Relaxed structures from a DFT study of these cases:
- tricarbonyl(trimethylenemethane)ruthenium adsorbed on a full inhibitor layer of acetylacetone (enol) (bound by Hacac → C5H7O2* + ½ H2; 2.7 per nm²) on bare Co(0001)
- the reaction Ru(tmm)(CO)3 → Ru(tmm)(CO)2* + CO* (Ru(tmm)(CO)3 = tricarbonyl(trimethylenemethane)ruthenium) at a full inhibitor layer of acetylacetone (enol) (bound by Hacac → C5H7O2* + ½ H2; 2.7 per nm²) on bare Co(0001)
- the reaction Ru(tmm)(CO)3 → C7H5O3Ru* + H* (by C-H scission; Ru(tmm)(CO)3 = tricarbonyl(trimethylenemethane)ruthenium) at a full inhibitor layer of acetylacetone (enol) (bound by Hacac → C5H7O2* + ½ H2; 2.7 per nm²) on bare Co(0001)
- the reaction [C5H7O2]* + Ru(tmm)(CO)3 → [C5H7O2]Ru(tmm)(CO)2* + CO (Ru(tmm)(CO)3 = tricarbonyl(trimethylenemethane)ruthenium) at a full inhibitor layer of acetylacetone (enol) (bound by Hacac → C5H7O2* + ½ H2; 2.7 per nm²) on bare Co(0001)
- tricarbonyl(trimethylenemethane)ruthenium adsorbed on a full inhibitor layer of acetylacetone (enol) (bound by Hacac → C5H7O2* + ½ H2; 2.7 per nm²), less one molecule per cell, on bare Co(0001)
- the reaction Ru(tmm)(CO)3 → Ru(tmm)(CO)2* + CO* (Ru(tmm)(CO)3 = tricarbonyl(trimethylenemethane)ruthenium) at a full inhibitor layer of acetylacetone (enol) (bound by Hacac → C5H7O2* + ½ H2; 2.7 per nm²), less one molecule per cell, on bare Co(0001)
- the reaction Ru(tmm)(CO)3 → C7H5O3Ru* + H* (by C-H scission; Ru(tmm)(CO)3 = tricarbonyl(trimethylenemethane)ruthenium) at a full inhibitor layer of acetylacetone (enol) (bound by Hacac → C5H7O2* + ½ H2; 2.7 per nm²), less one molecule per cell, on bare Co(0001)
- the reaction [C5H7O2]* + Ru(tmm)(CO)3 → [C5H7O2]Ru(tmm)(CO)2* + CO (Ru(tmm)(CO)3 = tricarbonyl(trimethylenemethane)ruthenium) at a full inhibitor layer of acetylacetone (enol) (bound by Hacac → C5H7O2* + ½ H2; 2.7 per nm²), less one molecule per cell, on bare Co(0001)

They can include metastable forms and reference structures, such as a clean host or a free molecule. Learned potentials proposed many of the starting structures, and made any amorphous part.

A slab (C27Co112H34O11Ru, net moment 200.4 μB), relaxed in r2SCAN+rVV10 with the first 56 atoms held:
185
Lattice="13.0347 0 0 -6.5174 11.2884 0 0 0 27.5" pbc="T T F"
Co 3.724 0.537 6
Co 10.242 0.537 6
Co -0.466 1.344 6
Co 6.052 1.344 6
Co 1.862 2.15 6
Co 8.38 2.15 6
Co 4.19 2.957 6
Co 10.707 2.957 6
Co 0 3.763 6
Co 6.517 3.763 6
Co 2.328 4.569 6
Co 8.845 4.569 6
Co -1.862 5.375 6
Co 4.655 5.375 6
Co 0.465 6.182 6
Co 6.983 6.182 6
Co -3.724 6.988 6
Co 2.793 6.988 6
Co -1.397 7.794 6
Co 5.121 7.794 6
Co 0.931 8.601 6
Co 7.448 8.601 6
Co -3.259 9.407 6
Co 3.259 9.407 6
Co -0.931 10.213 6
Co 5.586 10.213 6
Co -5.121 11.02 6
Co 1.397 11.02 6
Co 5.121 0.269 8.001
Co 11.638 0.269 8.001
Co 0.931 1.075 8.001
Co 7.448 1.075 8.001
Co 3.259 1.881 8.001
Co 9.776 1.881 8.001
Co -0.931 2.688 8.001
Co 5.586 2.688 8.001
Co 1.397 3.494 8.001
Co 7.914 3.494 8.001
Co 3.724 4.3 8.001
Co 10.242 4.3 8.001
Co -0.465 5.107 8.001
Co 6.052 5.107 8.001
Co 1.862 5.913 8.001
Co 8.38 5.913 8.001
Co -2.328 6.719 8.001
Co 4.19 6.719 8.001
Co 0 7.526 8.001
Co 6.517 7.526 8.001
Co -4.19 8.332 8.001
Co 2.328 8.332 8.001
Co -1.862 9.138 8.001
Co 4.655 9.138 8.001
Co 0.466 9.945 8.001
Co 6.983 9.945 8.001
Co -3.724 10.751 8.001
Co 2.793 10.751 8.001
Co -0.462 1.341 10.012
Co 1.9 2.142 10.042
Co 0.009 3.775 10.01
Co 2.344 4.579 10.04
Co -1.846 5.365 10.04
Co 4.649 5.379 10.041
Co -3.721 6.985 10.012
Co -1.361 7.787 10.039
Co -3.251 9.421 10.011
Co -0.914 10.225 10.038
Co -5.104 11.011 10.038
Co 1.391 11.026 10.039
Co 3.76 0.548 10.118
Co 10.251 0.565 10.054
Co 6.06 1.358 10.072
Co 8.389 2.166 10.098
Co 4.202 2.944 10.099
Co 10.69 2.962 10.065
Co 6.532 3.743 10.082
Co 8.862 4.562 10.112
Co 0.501 6.191 10.117
Co 6.991 6.208 10.055
Co 2.8 7 10.071
Co 5.13 7.808 10.097
Co 0.944 8.589 10.096
Co 7.431 8.604 10.059
Co 3.273 9.387 10.079
Co 5.602 10.206 10.11
Co 0.889 1.085 11.898
Co -0.903 2.697 11.915
Co 1.374 3.496 11.894
Co 6.05 5.105 11.905
Co -2.369 6.731 11.897
Co -4.163 8.344 11.914
Co -1.886 9.143 11.892
Co 2.792 10.749 11.902
Co 11.609 0.301 12.007
Co 7.49 1.042 12.011
Co 3.74 4.299 12
Co -0.467 5.096 12.007
Co 8.351 5.95 12.007
Co 4.228 6.682 12.009
Co 0.483 9.948 11.993
Co -3.726 10.742 12.008
Co 5.224 0.209 12.068
Co 9.838 1.9 12.084
Co 5.611 2.654 12.093
Co 10.34 4.345 12.072
Co 1.962 5.852 12.07
Co -0.124 7.499 12.143
Co 6.578 7.547 12.083
Co 2.351 8.298 12.089
Co 7.079 9.988 12.061
Co 3.136 1.851 12.153
Co 7.862 3.548 12.156
Co 4.597 9.189 12.151
O 8.385 2.158 13.599
O 3.963 3.017 13.575
O 5.107 7.791 13.597
O 0.695 8.672 13.563
O 3.258 0.388 13.685
O 8.39 4.884 13.669
O -0.008 6.05 13.67
O 5.117 10.512 13.666
C 4.554 0.122 13.968
C 5.494 1.222 14.024
C 9.692 4.792 14.011
C 1.283 5.789 13.971
C 2.23 6.883 14.009
C 6.425 10.414 13.983
C 9.625 2.239 14.106
C 5.144 2.619 14.085
C 10.313 3.507 14.079
C 6.346 7.865 14.104
C 1.876 8.279 14.073
C 7.045 9.124 14.052
H 6.442 0.99 14.501
H 0.176 1.207 14.455
H -1.741 3.496 14.545
H 0.993 3.727 14.503
H 3.173 6.651 14.494
H -3.107 6.88 14.461
H -5.011 9.112 14.522
H -2.244 9.336 14.463
H 9.893 0.239 14.83
H 6.631 5.87 14.834
C 0.436 0.222 14.86
C 1.499 4.62 14.889
C -2.824 5.906 14.875
C -1.74 10.223 14.861
H 1.515 0.159 14.963
H 2.556 4.39 15.006
H 5.361 4.51 14.986
H -1.741 5.868 14.971
H -0.682 9.995 14.973
H 2.089 10.166 14.989
C 5.727 3.497 15.14
H 6.817 3.492 15.114
C 2.441 9.149 15.145
H 3.53 9.134 15.148
C 9.989 1.262 15.172
C 6.708 6.895 15.175
H 11.016 1.409 15.5
H 7.727 7.061 15.517
H -2.171 10.433 15.848
H -0.027 0.127 15.85
H 1.069 4.86 15.871
H -3.279 5.814 15.869
H 3.154 1.403 15.957
H 9.325 1.425 16.031
H 6.029 7.049 16.024
H 5.395 3.156 16.128
H 2.079 8.806 16.123
H 1.909 2.576 16.615
C 2.733 1.904 16.821
O -4.25 9.167 17.128
H 4.979 0.605 17.438
C -4.208 10.174 17.672
C 3.552 2.151 17.964
C 4.505 1.127 18.261
Ru 2.351 0.567 18.582
C 0.455 0.799 18.612
O 12.36 0.981 18.603
H 2.056 3.385 18.935
C 2.869 2.688 19.099
H 5.082 1.199 19.175
H 3.407 2.793 20.033
C -3.97 11.136 20.345
O -3.827 10.731 21.405

A slab (C27Co112H34O11Ru, net moment 200.4 μB), relaxed in r2SCAN+rVV10 with the first 56 atoms held:
185
Lattice="13.0347 0 0 -6.5174 11.2884 0 0 0 27.5" pbc="T T F"
Co 3.724 0.537 6
Co 10.242 0.537 6
Co -0.466 1.344 6
Co 6.052 1.344 6
Co 1.862 2.15 6
Co 8.38 2.15 6
Co 4.19 2.957 6
Co 10.707 2.957 6
Co 0 3.763 6
Co 6.517 3.763 6
Co 2.328 4.569 6
Co 8.845 4.569 6
Co -1.862 5.375 6
Co 4.655 5.375 6
Co 0.465 6.182 6
Co 6.983 6.182 6
Co -3.724 6.988 6
Co 2.793 6.988 6
Co -1.397 7.794 6
Co 5.121 7.794 6
Co 0.931 8.601 6
Co 7.448 8.601 6
Co -3.259 9.407 6
Co 3.259 9.407 6
Co -0.931 10.213 6
Co 5.586 10.213 6
Co -5.121 11.02 6
Co 1.397 11.02 6
Co 5.121 0.269 8.001
Co 11.638 0.269 8.001
Co 0.931 1.075 8.001
Co 7.448 1.075 8.001
Co 3.259 1.881 8.001
Co 9.776 1.881 8.001
Co -0.931 2.688 8.001
Co 5.586 2.688 8.001
Co 1.397 3.494 8.001
Co 7.914 3.494 8.001
Co 3.724 4.3 8.001
Co 10.242 4.3 8.001
Co -0.465 5.107 8.001
Co 6.052 5.107 8.001
Co 1.862 5.913 8.001
Co 8.38 5.913 8.001
Co -2.328 6.719 8.001
Co 4.19 6.719 8.001
Co 0 7.526 8.001
Co 6.517 7.526 8.001
Co -4.19 8.332 8.001
Co 2.328 8.332 8.001
Co -1.862 9.138 8.001
Co 4.655 9.138 8.001
Co 0.466 9.945 8.001
Co 6.983 9.945 8.001
Co -3.724 10.751 8.001
Co 2.793 10.751 8.001
Co -0.462 1.341 10.011
Co 1.899 2.143 10.042
Co 0.009 3.776 10.012
Co 2.343 4.58 10.041
Co -1.846 5.366 10.04
Co 4.649 5.378 10.039
Co -3.721 6.985 10.011
Co -1.361 7.787 10.039
Co -3.251 9.421 10.012
Co -0.915 10.226 10.04
Co -5.105 11.012 10.037
Co 1.393 11.026 10.039
Co 3.76 0.548 10.117
Co 10.252 0.566 10.055
Co 6.059 1.357 10.071
Co 8.389 2.166 10.097
Co 4.202 2.944 10.1
Co 10.69 2.962 10.067
Co 6.533 3.744 10.08
Co 8.862 4.562 10.112
Co 0.501 6.192 10.118
Co 6.99 6.21 10.056
Co 2.801 7 10.071
Co 5.131 7.807 10.1
Co 0.943 8.589 10.096
Co 7.431 8.603 10.06
Co 3.274 9.387 10.078
Co 5.602 10.206 10.11
Co 0.889 1.085 11.898
Co -0.904 2.696 11.916
Co 1.374 3.497 11.896
Co 6.05 5.104 11.903
Co -2.372 6.731 11.896
Co -4.164 8.343 11.914
Co -1.886 9.143 11.893
Co 2.793 10.749 11.902
Co 11.609 0.301 12.008
Co 7.491 1.043 12.007
Co 3.74 4.299 11.999
Co -0.469 5.096 12.009
Co 8.349 5.948 12.004
Co 4.226 6.68 12.004
Co 0.483 9.95 11.995
Co -3.727 10.742 12.007
Co 5.222 0.213 12.069
Co 9.838 1.902 12.087
Co 5.613 2.653 12.089
Co 10.34 4.346 12.074
Co 1.96 5.855 12.074
Co -0.127 7.501 12.143
Co 6.577 7.551 12.094
Co 2.351 8.297 12.084
Co 7.079 9.99 12.059
Co 3.136 1.853 12.151
Co 7.862 3.547 12.157
Co 4.597 9.186 12.154
O 8.399 2.157 13.607
O 3.958 3.026 13.573
O 5.11 7.79 13.606
O 0.688 8.679 13.559
O 3.26 0.394 13.681
O 8.366 4.886 13.671
O -0.016 6.055 13.675
O 5.117 10.511 13.665
C 4.556 0.133 13.973
C 5.492 1.235 14.031
C 9.669 4.811 14.011
C 1.273 5.799 13.98
C 2.22 6.89 14.019
C 7.049 9.122 14.044
C 6.43 10.417 13.971
C 9.636 2.259 14.116
C 5.144 2.632 14.077
C 10.307 3.536 14.086
C 6.341 7.871 14.127
C 1.874 8.289 14.065
H 6.442 1.005 14.504
H 0.176 1.206 14.461
H 0.988 3.734 14.499
H 3.164 6.657 14.5
H -3.173 6.902 14.46
H -5.007 9.113 14.516
H -2.238 9.344 14.457
H -1.748 3.54 14.554
H 9.979 0.264 14.842
C 0.437 0.219 14.858
H 5.425 4.548 14.904
C 1.491 4.625 14.891
C -2.861 5.936 14.87
H 6.777 5.895 14.859
C -1.742 10.232 14.865
H 2.133 10.198 14.921
H 1.517 0.158 14.963
H 2.549 4.398 15.007
H -1.776 5.922 14.953
H -0.684 10.007 14.987
C 5.734 3.526 15.113
H 6.822 3.469 15.126
H 3.534 9.124 15.145
C 2.446 9.174 15.119
C 10.014 1.29 15.187
C 6.695 6.914 15.217
H 11.022 1.487 15.548
H 7.645 7.188 15.672
H -0.028 0.114 15.846
H -2.186 10.435 15.847
H 1.06 4.858 15.875
H -3.302 5.833 15.869
H 3.193 1.388 15.951
H 9.318 1.417 16.026
H 5.916 6.968 15.986
H 5.351 3.245 16.101
H 2.053 8.878 16.1
H 1.97 2.605 16.564
C 2.773 1.919 16.797
O -4.285 9.216 17.162
H 4.978 0.58 17.48
C -4.241 10.228 17.697
C 3.582 2.173 17.947
C 4.504 1.132 18.282
O 12.354 1.126 18.527
Ru 2.332 0.634 18.58
C 0.443 0.914 18.567
H 2.102 3.467 18.863
C 2.893 2.753 19.057
H 5.067 1.211 19.205
H 3.418 2.866 19.998
C -4.046 11.231 20.361
O -3.935 10.847 21.432

A slab (C20Co112H28O8, net moment 201.1 μB), relaxed in r2SCAN+rVV10 with the first 56 atoms held:
168
Lattice="13.0347 0 0 -6.5174 11.2884 0 0 0 25" pbc="T T F"
Co 3.724 0.537 6
Co 10.242 0.537 6
Co -0.466 1.344 6
Co 6.052 1.344 6
Co 1.862 2.15 6
Co 8.38 2.15 6
Co 4.19 2.957 6
Co 10.707 2.957 6
Co 0 3.763 6
Co 6.517 3.763 6
Co 2.328 4.569 6
Co 8.845 4.569 6
Co -1.862 5.375 6
Co 4.655 5.375 6
Co 0.465 6.182 6
Co 6.983 6.182 6
Co -3.724 6.988 6
Co 2.793 6.988 6
Co -1.397 7.794 6
Co 5.121 7.794 6
Co 0.931 8.601 6
Co 7.448 8.601 6
Co -3.259 9.407 6
Co 3.259 9.407 6
Co -0.931 10.213 6
Co 5.586 10.213 6
Co -5.121 11.02 6
Co 1.397 11.02 6
Co 5.121 0.269 8.001
Co 11.638 0.269 8.001
Co 0.931 1.075 8.001
Co 7.448 1.075 8.001
Co 3.259 1.881 8.001
Co 9.776 1.881 8.001
Co -0.931 2.688 8.001
Co 5.586 2.688 8.001
Co 1.397 3.494 8.001
Co 7.914 3.494 8.001
Co 3.724 4.3 8.001
Co 10.242 4.3 8.001
Co -0.465 5.107 8.001
Co 6.052 5.107 8.001
Co 1.862 5.913 8.001
Co 8.38 5.913 8.001
Co -2.328 6.719 8.001
Co 4.19 6.719 8.001
Co 0 7.526 8.001
Co 6.517 7.526 8.001
Co -4.19 8.332 8.001
Co 2.328 8.332 8.001
Co -1.862 9.138 8.001
Co 4.655 9.138 8.001
Co 0.466 9.945 8.001
Co 6.983 9.945 8.001
Co -3.724 10.751 8.001
Co 2.793 10.751 8.001
Co 10.269 0.541 10.033
Co -0.466 1.329 10.02
Co 10.702 2.983 10.043
Co 0.021 3.762 10.019
Co -1.869 5.371 10.043
Co 6.991 6.205 10.031
Co -3.706 7.003 10.018
Co -1.383 7.798 10.023
Co 0.956 8.605 10.025
Co -3.244 9.429 10.038
Co -0.927 10.231 10.031
Co -5.1 11.012 10.049
Co 1.404 11.043 10.039
Co 3.755 0.56 10.13
Co 6.065 1.353 10.077
Co 8.382 2.147 10.084
Co 1.893 2.166 10.073
Co 4.207 2.95 10.119
Co 6.527 3.743 10.05
Co 2.337 4.577 10.136
Co 8.862 4.56 10.071
Co 4.645 5.384 10.062
Co 0.504 6.187 10.05
Co 2.801 6.978 10.129
Co 5.114 7.802 10.111
Co 7.439 8.607 10.071
Co 3.289 9.384 10.072
Co 5.608 10.198 10.139
Co 0.885 1.08 11.903
Co -0.939 2.689 11.904
Co -0.502 5.13 11.9
Co 6.104 5.08 11.909
Co 8.395 5.936 11.914
Co -2.322 6.753 11.945
Co -0.029 7.538 11.928
Co -4.141 8.345 11.933
Co -1.831 9.148 11.933
Co 0.492 9.926 11.921
Co 2.779 10.738 11.898
Co 11.591 0.29 12.043
Co 9.829 1.893 11.961
Co 1.303 3.479 12.041
Co 7.932 3.532 12.025
Co 3.776 4.313 12.05
Co 2.293 8.376 12.044
Co -3.716 10.744 12.034
Co 5.233 0.216 12.082
Co 7.502 1.038 12.093
Co 5.655 2.662 12.083
Co 10.257 4.333 12.085
Co 4.26 6.658 12.091
Co 6.587 7.518 12.052
Co 7.084 9.97 12.088
Co 3.142 1.865 12.17
Co 1.788 5.914 12.173
Co 4.615 9.175 12.185
O 8.532 2.189 13.596
O 3.913 3.072 13.619
O 2.53 7.151 13.61
O 5.263 7.74 13.646
O 3.266 0.422 13.706
O 1.626 4.583 13.693
O 5.023 10.499 13.734
C 4.57 0.188 13.98
C 5.5 1.304 13.993
C 5.137 2.703 14.045
O 10.044 4.708 14.012
C 6.534 7.917 14.048
C 7.052 9.262 14.148
C 6.317 10.468 14.091
H 2.367 11.105 14.404
H 6.442 1.086 14.484
H -0.131 1.283 14.47
H 6.993 5.876 14.546
H -4.997 9.343 14.598
H -2.199 9.419 14.551
C 9.175 1.908 14.706
C 0.268 0.358 14.892
H 1.356 0.411 14.926
H 5.452 4.622 14.886
C 7.148 6.876 14.941
C 2.518 7.063 14.9
C -1.686 10.319 14.905
C 1.821 4.681 14.953
H 8.223 7.042 15.022
H -0.619 10.1 14.973
H 6.825 3.505 15.121
C 5.739 3.59 15.089
C 10.232 4.156 15.131
C 8.985 0.521 15.237
H 3.634 8.845 15.197
H 2.113 2.63 15.358
C 9.915 2.817 15.445
H 1.911 8.987 15.495
H 0.473 3.197 15.633
C 2.236 5.874 15.564
C 2.777 8.331 15.636
H 8.061 0.469 15.825
C 1.528 3.462 15.758
H -1.176 5.351 15.798
H 9.816 0.215 15.869
H -0.117 0.256 15.915
H 6.702 6.94 15.944
H -2.067 10.563 15.906
H 5.338 3.314 16.074
C -2.151 5.022 16.174
H -2.749 5.926 16.313
H 10.274 2.452 16.4
H 2.301 5.881 16.644
H 2.926 8.165 16.702
H 1.744 3.603 16.816
H -2.027 4.521 17.133

A slab (C27Co112H34O11Ru, net moment 200.4 μB), relaxed in r2SCAN+rVV10 with the first 56 atoms held:
185
Lattice="13.0347 0 0 -6.5174 11.2884 0 0 0 27.5" pbc="T T F"
Co 3.724 0.537 6
Co 10.242 0.537 6
Co -0.466 1.344 6
Co 6.052 1.344 6
Co 1.862 2.15 6
Co 8.38 2.15 6
Co 4.19 2.957 6
Co 10.707 2.957 6
Co 0 3.763 6
Co 6.517 3.763 6
Co 2.328 4.569 6
Co 8.845 4.569 6
Co -1.862 5.375 6
Co 4.655 5.375 6
Co 0.465 6.182 6
Co 6.983 6.182 6
Co -3.724 6.988 6
Co 2.793 6.988 6
Co -1.397 7.794 6
Co 5.121 7.794 6
Co 0.931 8.601 6
Co 7.448 8.601 6
Co -3.259 9.407 6
Co 3.259 9.407 6
Co -0.931 10.213 6
Co 5.586 10.213 6
Co -5.121 11.02 6
Co 1.397 11.02 6
Co 5.121 0.269 8.001
Co 11.638 0.269 8.001
Co 0.931 1.075 8.001
Co 7.448 1.075 8.001
Co 3.259 1.881 8.001
Co 9.776 1.881 8.001
Co -0.931 2.688 8.001
Co 5.586 2.688 8.001
Co 1.397 3.494 8.001
Co 7.914 3.494 8.001
Co 3.724 4.3 8.001
Co 10.242 4.3 8.001
Co -0.465 5.107 8.001
Co 6.052 5.107 8.001
Co 1.862 5.913 8.001
Co 8.38 5.913 8.001
Co -2.328 6.719 8.001
Co 4.19 6.719 8.001
Co 0 7.526 8.001
Co 6.517 7.526 8.001
Co -4.19 8.332 8.001
Co 2.328 8.332 8.001
Co -1.862 9.138 8.001
Co 4.655 9.138 8.001
Co 0.466 9.945 8.001
Co 6.983 9.945 8.001
Co -3.724 10.751 8.001
Co 2.793 10.751 8.001
Co 10.248 0.557 10.044
Co -0.468 1.344 10.008
Co 1.894 2.15 10.035
Co 10.687 2.96 10.048
Co 0 3.778 10.01
Co 2.342 4.581 10.04
Co 4.652 5.379 10.034
Co 6.993 6.196 10.039
Co -3.727 6.99 10.034
Co -3.253 9.425 10.037
Co -5.106 11.014 10.039
Co 1.389 11.013 10.036
Co 3.751 0.558 10.118
Co 6.059 1.342 10.052
Co 8.392 2.159 10.104
Co 4.205 2.945 10.108
Co 6.532 3.738 10.053
Co 8.854 4.559 10.089
Co -1.854 5.37 10.057
Co 0.497 6.195 10.115
Co 2.797 6.995 10.076
Co -1.374 7.796 10.063
Co 5.123 7.808 10.075
Co 0.932 8.589 10.089
Co 7.431 8.61 10.051
Co 3.272 9.382 10.08
Co -0.929 10.231 10.069
Co 5.599 10.203 10.107
Co 0.879 1.092 11.889
Co -0.922 2.694 11.925
Co 1.35 3.503 11.885
Co 6.047 5.086 11.891
Co 2.792 10.744 11.899
Co 11.62 0.275 11.995
Co 7.468 1.039 11.998
Co 3.716 4.297 12.011
Co -0.482 5.113 12.013
Co 8.363 5.938 11.991
Co -2.361 6.743 11.988
Co 4.231 6.679 12.006
Co 6.576 7.522 12.018
Co -4.179 8.353 11.988
Co -1.883 9.157 12.007
Co 0.474 9.959 12.006
Co -3.728 10.767 12.017
Co 5.192 0.252 12.102
Co 9.838 1.846 12.088
Co 5.627 2.68 12.06
Co 7.867 3.527 12.13
Co 10.319 4.333 12.061
Co 1.948 5.851 12.08
Co 2.355 8.298 12.07
Co 7.091 9.983 12.069
Co 3.114 1.897 12.157
Co -0.085 7.514 12.166
Co 4.618 9.189 12.162
C -2.801 8.075 13.321
O 8.226 2.138 13.598
O 3.733 3.15 13.635
O 8.715 4.733 13.618
O 5.211 7.787 13.579
O 0.826 8.673 13.581
O 3.325 0.461 13.674
O -0.025 6.081 13.675
O 5.096 10.552 13.702
C 10.423 3.051 13.814
C 5.47 1.5 13.931
C 5 2.87 13.997
C 9.957 4.433 14.03
C 1.237 5.764 14.022
C 6.489 7.926 14.004
C 4.6 0.352 14.076
C 9.464 1.98 14.068
C 2.239 6.794 14.059
C 1.981 8.211 14.08
C 7.065 9.245 14.126
C 6.388 10.481 14.065
H -1.653 2.869 14.301
H 0.123 1.303 14.398
H 6.422 1.362 14.426
H 0.821 3.723 14.537
H 6.864 5.868 14.529
H 3.173 6.509 14.533
O -2.922 8.064 14.517
H -4.994 9.268 14.599
H 2.721 10.094 14.693
C 0.387 0.351 14.87
C 1.37 4.582 14.936
H 5.219 4.787 14.886
C 7.012 6.87 14.912
H 1.468 0.308 14.992
H 6.643 3.728 15.1
C 5.554 3.764 15.062
H 2.407 4.291 15.075
H 8.07 7.01 15.108
C 2.683 9.076 15.064
C -2.547 5.132 15.237
H -2.716 6.203 15.211
H 3.703 8.732 15.223
H -2.212 9.821 15.193
H -0.552 10.434 15.199
C -1.606 10.718 15.212
H 10.52 0.554 15.282
C 9.615 1.16 15.307
H -1.481 4.947 15.347
H 8.745 0.52 15.437
H 6.345 6.904 15.838
H -0.085 0.321 15.86
H 0.935 4.847 15.908
H 5.165 3.444 16.037
H 2.14 9.059 16.018
H 9.968 4.716 16.11
H 9.668 1.836 16.168
H -1.806 11.25 16.15
H 5.343 9.378 16.785
H 4.23 7.163 17.147
Ru 7.074 7.238 17.57
C -4.218 7.98 17.564
O -3.185 8.473 17.664
C 5.939 9.18 17.67
C 7.61 5.458 17.884
C 4.872 7.024 18.011
O 7.915 4.372 18.119
H 6.52 10.012 18.051
C 5.523 8.16 18.574
H 4.628 6.188 18.654
C 6.521 7.82 19.563
H 7.128 8.616 19.979
H 6.325 6.989 20.23

A slab (C20Co112H28O8, net moment 200.8 μB), relaxed in r2SCAN+rVV10 with the first 56 atoms held:
168
Lattice="13.0347 0 0 -6.5174 11.2884 0 0 0 25" pbc="T T F"
Co 3.724 0.537 6
Co 10.242 0.537 6
Co -0.466 1.344 6
Co 6.052 1.344 6
Co 1.862 2.15 6
Co 8.38 2.15 6
Co 4.19 2.957 6
Co 10.707 2.957 6
Co 0 3.763 6
Co 6.517 3.763 6
Co 2.328 4.569 6
Co 8.845 4.569 6
Co -1.862 5.375 6
Co 4.655 5.375 6
Co 0.465 6.182 6
Co 6.983 6.182 6
Co -3.724 6.988 6
Co 2.793 6.988 6
Co -1.397 7.794 6
Co 5.121 7.794 6
Co 0.931 8.601 6
Co 7.448 8.601 6
Co -3.259 9.407 6
Co 3.259 9.407 6
Co -0.931 10.213 6
Co 5.586 10.213 6
Co -5.121 11.02 6
Co 1.397 11.02 6
Co 5.121 0.269 8.001
Co 11.638 0.269 8.001
Co 0.931 1.075 8.001
Co 7.448 1.075 8.001
Co 3.259 1.881 8.001
Co 9.776 1.881 8.001
Co -0.931 2.688 8.001
Co 5.586 2.688 8.001
Co 1.397 3.494 8.001
Co 7.914 3.494 8.001
Co 3.724 4.3 8.001
Co 10.242 4.3 8.001
Co -0.465 5.107 8.001
Co 6.052 5.107 8.001
Co 1.862 5.913 8.001
Co 8.38 5.913 8.001
Co -2.328 6.719 8.001
Co 4.19 6.719 8.001
Co 0 7.526 8.001
Co 6.517 7.526 8.001
Co -4.19 8.332 8.001
Co 2.328 8.332 8.001
Co -1.862 9.138 8.001
Co 4.655 9.138 8.001
Co 0.466 9.945 8.001
Co 6.983 9.945 8.001
Co -3.724 10.751 8.001
Co 2.793 10.751 8.001
Co 3.737 0.573 10.047
Co -0.459 1.334 10.025
Co 10.694 2.966 10.048
Co 0.021 3.758 10.033
Co -1.866 5.365 10.037
Co 4.642 5.382 10.036
Co -3.721 6.984 10.044
Co -1.39 7.798 10.017
Co 0.953 8.614 10.029
Co -3.247 9.411 10.021
Co -0.928 10.225 10.022
Co -5.118 11.013 10.016
Co 1.402 11.045 10.024
Co 10.264 0.556 10.062
Co 6.067 1.367 10.091
Co 1.898 2.176 10.061
Co 8.402 2.164 10.123
Co 4.207 2.964 10.133
Co 6.53 3.737 10.077
Co 2.338 4.586 10.129
Co 8.851 4.56 10.121
Co 0.499 6.193 10.052
Co 7.001 6.203 10.056
Co 2.798 6.991 10.118
Co 5.138 7.809 10.106
Co 7.451 8.602 10.051
Co 3.288 9.394 10.067
Co 5.608 10.199 10.127
Co 5.139 0.243 11.944
Co 0.939 1.069 11.903
Co -0.903 2.663 11.91
Co -0.475 5.13 11.908
Co 6.058 5.097 11.885
Co -2.305 6.736 11.936
Co -0.05 7.563 11.914
Co -1.854 9.147 11.946
Co 0.46 9.95 11.918
Co 2.768 10.741 11.911
Co -3.685 10.751 11.903
Co 11.636 0.275 12.034
Co 7.458 1.027 12.022
Co 1.355 3.489 12.04
Co 3.754 4.333 12.036
Co 8.397 5.951 12.033
Co 4.224 6.691 12.008
Co -4.125 8.342 11.952
Co 2.264 8.378 12.046
Co 3.214 1.855 12.09
Co 9.852 1.857 12.093
Co 10.339 4.301 12.086
Co 6.603 7.535 12.065
Co 7.113 9.964 12.051
Co 5.57 2.67 12.155
Co 7.841 3.513 12.153
Co 1.764 5.939 12.192
Co 4.581 9.181 12.174
O 8.188 2.063 13.594
O 8.624 4.754 13.635
O 5.004 7.736 13.606
O 1.199 4.664 13.696
O 2.172 7.232 13.682
O 5.243 10.464 13.684
O 3.402 1.689 14.04
C 10.308 3.084 14.028
C 9.887 4.469 14.021
C 6.277 7.703 14.042
C 7.064 8.91 13.994
C 6.553 10.261 13.958
C 9.445 1.925 14.056
O 3.83 4.586 14.051
C 4.7 1.68 14.156
H -1.583 10.81 14.244
C 5.467 2.903 14.271
H 0.48 1.015 14.423
H -4.983 8.811 14.439
H 11.284 2.916 14.477
H -2.657 6.478 14.582
H 6.371 5.654 14.658
H 2.702 11.187 14.68
C 0.682 0.016 14.823
C 5.297 0.424 14.751
H 6.386 0.434 14.751
H 6.417 2.761 14.775
C 4.663 4.002 14.762
C -2.5 5.457 14.945
C 1.929 7.197 14.939
H -4.753 11.18 14.876
C 9.654 0.83 15.049
C 1.264 4.807 14.97
H -1.427 5.284 15.025
C 6.645 6.642 15.024
H 10.71 0.66 15.244
H 7.718 6.641 15.205
H 1.429 9.214 15.289
H 3.144 8.861 15.427
H 1.827 2.835 15.455
H 0.098 3.118 15.541
C 1.504 6.037 15.592
C 2.148 8.479 15.668
H 4.931 0.375 15.786
C 1.071 3.563 15.771
H -6.255 11.251 15.837
H -2.945 5.371 15.946
H 9.15 1.103 15.986
H 6.121 6.832 15.969
C 4.717 4.327 16.226
H 4.255 5.292 16.426
H 5.74 4.3 16.604
H 1.421 6.074 16.67
H 2.027 8.375 16.745
H 4.156 3.549 16.756
H 1.14 3.743 16.842
